Relaxed point defects in Mn5GeSi2 (Cmcm)

Each is one defect in a periodic cell, named by the atoms that it adds and removes. Nearby atoms may have rearranged, and its site needn't be the most stable one. Unless it was free, the lattice is the bulk crystal's, which may come from another functional.

One Mn vacancy (Ge12Mn59Si24, net moment 170.1 μB), relaxed in r2SCAN:
95
Lattice="0 0 -9.7542 6.1031 10.5226 0 0 -21.0452 0" pbc="T T T"
Mn 2.091 3.475 -9.753
Mn 4.032 -14.028 -9.749
Si 3.657 -9.113 -8.552
Si 2.438 -5.598 -8.554
Si 3.681 -2.076 -8.566
Ge 6.059 0.732 -8.576
Si 2.451 1.392 -8.562
Mn 0.004 -19.419 -8.549
Ge 0.005 -16.81 -8.548
Mn 1.522 -14.862 -8.526
Si 2.431 -12.617 -8.54
Mn 0.01 -12.374 -8.511
Mn 4.573 -11.356 -8.526
Mn 1.505 -7.847 -8.543
Mn 4.593 -4.331 -8.544
Ge 0.006 -2.764 -8.534
Mn 1.543 -0.842 -8.506
Mn 4.57 2.681 -8.507
Si 3.664 4.916 -8.541
Mn 6.1 5.159 -8.527
Mn 4.028 -0.003 -7.41
Mn 4.031 -14.03 -7.313
Mn 2.065 -10.513 -7.316
Mn 4.028 -7.015 -7.319
Mn 2.083 -3.51 -7.315
Mn 2.065 3.502 -7.314
Mn 0.001 -15.682 -6.101
Si 2.435 -15.443 -6.09
Mn 1.516 -13.2 -6.095
Si 3.661 -11.932 -6.09
Mn 4.574 -9.691 -6.101
Mn 0.002 -8.671 -6.093
Si 2.431 -8.424 -6.095
Ge 6.101 -7.757 -6.102
Mn 1.524 -6.182 -6.101
Si 3.67 -4.918 -6.094
Ge 0.002 -4.242 -6.091
Mn 4.576 -2.676 -6.08
Mn 0 -1.641 -6.088
Si 2.44 -1.404 -6.098
Ge 6.094 -0.736 -6.104
Mn 1.528 0.835 -6.081
Si 3.672 2.09 -6.101
Mn 4.583 4.337 -6.096
Mn 4.031 -14.03 -4.873
Mn 2.062 -10.523 -4.877
Mn 4.031 -7.016 -4.881
Mn 2.074 -3.501 -4.877
Mn 4.033 0 -4.877
Mn 2.074 3.501 -4.877
Mn 0 -19.404 -3.666
Ge 0.002 -16.803 -3.663
Mn 1.524 -14.864 -3.653
Si 2.431 -12.621 -3.659
Mn 0.002 -12.374 -3.661
Mn 4.574 -11.354 -3.654
Si 3.661 -9.113 -3.664
Mn 1.516 -7.846 -3.659
Si 2.435 -5.602 -3.665
Mn 0.001 -5.364 -3.653
Mn 4.583 -4.337 -3.658
Si 3.672 -2.09 -3.653
Mn 1.528 -0.835 -3.673
Ge 6.094 0.736 -3.651
Si 2.44 1.404 -3.656
Mn 4.576 2.676 -3.675
Si 3.67 4.918 -3.66
Ge 6.101 7.757 -3.652
Mn 4.028 -14.031 -2.435
Mn 2.065 -10.532 -2.438
Mn 4.031 -7.016 -2.442
Mn 2.065 -3.502 -2.44
Mn 2.083 3.51 -2.439
Mn 4.028 0.003 -2.344
Ge 0.006 -18.282 -1.22
Si 2.438 -15.447 -1.2
Mn 1.505 -13.199 -1.211
Si 3.657 -11.932 -1.202
Mn 4.573 -9.689 -1.228
Mn 0.01 -8.671 -1.243
Si 2.431 -8.429 -1.214
Mn 1.522 -6.183 -1.228
Mn 6.1 -5.159 -1.228
Si 3.664 -4.916 -1.213
Ge 0.005 -4.235 -1.206
Mn 4.57 -2.681 -1.247
Mn 0.004 -1.626 -1.205
Si 2.451 -1.392 -1.192
Ge 6.059 -0.732 -1.178
Mn 1.543 0.842 -1.248
Si 3.681 2.076 -1.188
Mn 4.593 4.331 -1.21
Mn 2.039 -10.523 0
Mn 4.032 -7.017 -0.005
Mn 2.091 -3.475 -0.001

One Ge vacancy (Ge11Mn60Si24, net moment 174.1 μB), relaxed in r2SCAN:
95
Lattice="0 0 -9.7542 6.1031 10.5226 0 0 -21.0452 0" pbc="T T T"
Mn 2.08 -10.519 -9.752
Mn 4.023 0.004 -9.752
Mn 0 -19.344 -8.535
Mn 1.448 -14.905 -8.535
Si 2.431 -12.639 -8.535
Mn 0 -12.38 -8.535
Mn 4.576 -11.351 -8.535
Ge 0 -9.779 -8.535
Si 3.688 -9.1 -8.535
Mn 1.536 -7.847 -8.535
Si 2.462 -5.6 -8.535
Mn 0 -5.386 -8.535
Mn 4.655 -4.382 -8.535
Ge 0 -2.773 -8.535
Si 3.672 -2.117 -8.535
Mn 1.527 -0.829 -8.535
Si 2.415 1.422 -8.535
Mn 4.567 2.676 -8.535
Si 3.641 4.923 -8.535
Mn 4.029 -14.035 -7.312
Mn 2.08 -10.519 -7.317
Mn 4.057 -7.006 -7.312
Mn 2.074 -3.512 -7.312
Mn 4.023 0.004 -7.317
Mn 2.046 3.517 -7.312
Ge 0 -18.248 -6.161
Mn 0 -15.693 -6.081
Si 2.421 -15.443 -6.108
Mn 1.519 -13.2 -6.104
Si 3.668 -11.936 -6.095
Ge 0 -11.255 -6.098
Mn 4.589 -9.695 -6.088
Mn 0 -8.653 -6.099
Si 2.443 -8.419 -6.101
Mn 1.533 -6.177 -6.095
Si 3.683 -4.92 -6.108
Ge 0 -4.249 -6.097
Mn 4.584 -2.677 -6.104
Mn 0 -1.653 -6.093
Si 2.435 -1.413 -6.095
Mn 1.514 0.828 -6.088
Si 3.66 2.103 -6.101
Mn 4.57 4.346 -6.095
Mn 4.031 -14.033 -4.878
Mn 2.074 -10.519 -4.877
Mn 4.031 -7.015 -4.876
Mn 2.072 -3.511 -4.878
Mn 4.029 0.004 -4.877
Mn 2.072 3.507 -4.876
Mn 0 -19.37 -3.658
Ge 0 -16.795 -3.658
Mn 1.532 -14.862 -3.658
Si 2.437 -12.619 -3.658
Mn 0 -12.38 -3.658
Mn 4.584 -11.353 -3.658
Ge 0 -9.782 -3.658
Si 3.673 -9.11 -3.658
Mn 1.527 -7.848 -3.658
Si 2.436 -5.604 -3.658
Mn 0 -5.37 -3.658
Mn 4.571 -4.34 -3.658
Ge 0 -2.774 -3.658
Si 3.666 -2.097 -3.658
Mn 1.52 -0.83 -3.658
Si 2.43 1.412 -3.658
Mn 4.576 2.674 -3.658
Si 3.668 4.919 -3.658
Mn 4.031 -14.033 -2.438
Mn 2.074 -10.519 -2.438
Mn 4.031 -7.015 -2.44
Mn 2.072 -3.511 -2.438
Mn 4.029 0.004 -2.438
Mn 2.072 3.507 -2.44
Ge 0 -18.248 -1.155
Mn 0 -15.693 -1.235
Si 2.421 -15.443 -1.208
Mn 1.519 -13.2 -1.212
Si 3.668 -11.936 -1.22
Ge 0 -11.255 -1.218
Mn 4.589 -9.695 -1.228
Mn 0 -8.653 -1.217
Si 2.443 -8.419 -1.215
Mn 1.533 -6.177 -1.221
Si 3.683 -4.92 -1.208
Ge 0 -4.249 -1.218
Mn 4.584 -2.677 -1.212
Mn 0 -1.653 -1.223
Si 2.435 -1.413 -1.22
Mn 1.514 0.828 -1.228
Si 3.66 2.103 -1.215
Mn 4.57 4.346 -1.221
Mn 4.029 -14.035 -0.004
Mn 4.057 -7.006 -0.003
Mn 2.074 -3.512 -0.004
Mn 2.046 3.517 -0.003

One Si vacancy (Ge12Mn60Si23, net moment 174.4 μB), relaxed in r2SCAN:
95
Lattice="0 0 -9.7542 6.1031 10.5226 0 0 -21.0452 0" pbc="T T T"
Mn 4.031 -14.039 -9.752
Mn 2.06 -10.518 -9.752
Mn 0.039 -19.421 -8.535
Ge 0.014 -16.82 -8.535
Mn 1.529 -14.864 -8.535
Si 2.436 -12.618 -8.535
Mn 0.002 -12.375 -8.535
Mn 4.581 -11.353 -8.535
Si 3.675 -9.107 -8.535
Mn 1.524 -7.849 -8.535
Si 2.439 -5.603 -8.535
Mn 4.597 -4.33 -8.535
Ge 0.013 -2.763 -8.535
Si 3.655 -2.076 -8.535
Mn 1.521 -0.764 -8.535
Ge 6.074 0.757 -8.535
Mn 4.495 2.637 -8.535
Si 3.666 4.893 -8.535
Mn 6.096 5.145 -8.535
Mn 4.031 -14.039 -7.318
Mn 2.06 -10.518 -7.318
Mn 4.036 -7.014 -7.313
Mn 2.076 -3.506 -7.313
Mn 4 0.027 -7.303
Mn 2.088 3.478 -7.304
Ge 0.013 -18.289 -6.108
Si 2.431 -15.446 -6.095
Mn 1.514 -13.203 -6.1
Si 3.662 -11.936 -6.099
Mn 4.579 -9.695 -6.1
Mn 0.005 -8.661 -6.093
Si 2.437 -8.425 -6.098
Mn 1.526 -6.184 -6.093
Mn 6.099 -5.164 -6.093
Si 3.669 -4.92 -6.096
Ge 0.001 -4.248 -6.099
Mn 4.571 -2.677 -6.095
Si 2.431 -1.402 -6.104
Ge 6.093 -0.738 -6.101
Si 3.661 2.092 -6.086
Mn 4.58 4.338 -6.095
Mn 6.1 8.876 -6.095
Mn 1.526 0.824 -6.006
Mn 4.029 -14.031 -4.878
Mn 2.069 -10.523 -4.877
Mn 4.035 -7.018 -4.879
Mn 2.073 -3.512 -4.878
Mn 4.034 -0.011 -4.871
Mn 2.069 3.513 -4.87
Mn 1.524 -14.861 -3.658
Si 2.435 -12.62 -3.658
Mn 0 -12.38 -3.658
Mn 4.581 -11.354 -3.658
Si 3.667 -9.113 -3.658
Mn 6.1 -8.867 -3.658
Mn 1.526 -7.848 -3.658
Ge 6.101 -6.278 -3.658
Si 2.439 -5.606 -3.658
Mn 0.001 -5.368 -3.658
Mn 4.581 -4.341 -3.658
Ge 0 -2.772 -3.658
Si 3.667 -2.104 -3.658
Mn 1.53 -0.843 -3.658
Ge 6.102 0.74 -3.658
Si 2.44 1.41 -3.658
Mn 4.578 2.677 -3.658
Si 3.669 4.917 -3.658
Mn 4.029 -14.031 -2.438
Mn 2.069 -10.523 -2.438
Mn 4.035 -7.018 -2.437
Mn 2.073 -3.512 -2.437
Mn 4.034 -0.011 -2.444
Mn 2.069 3.513 -2.446
Mn 1.526 0.824 -1.31
Ge 0.013 -18.289 -1.207
Si 2.431 -15.446 -1.221
Mn 1.514 -13.203 -1.216
Si 3.662 -11.936 -1.216
Mn 4.579 -9.695 -1.215
Mn 0.005 -8.661 -1.223
Si 2.437 -8.425 -1.218
Mn 1.526 -6.184 -1.223
Mn 6.099 -5.164 -1.223
Si 3.669 -4.92 -1.22
Ge 0.001 -4.248 -1.217
Mn 4.571 -2.677 -1.221
Si 2.431 -1.402 -1.211
Ge 6.093 -0.738 -1.215
Si 3.661 2.092 -1.23
Mn 4.58 4.338 -1.221
Mn 6.1 8.876 -1.22
Mn 4.036 -7.014 -0.002
Mn 2.076 -3.506 -0.003
Mn 4 0.027 -0.013
Mn 2.088 3.478 -0.011
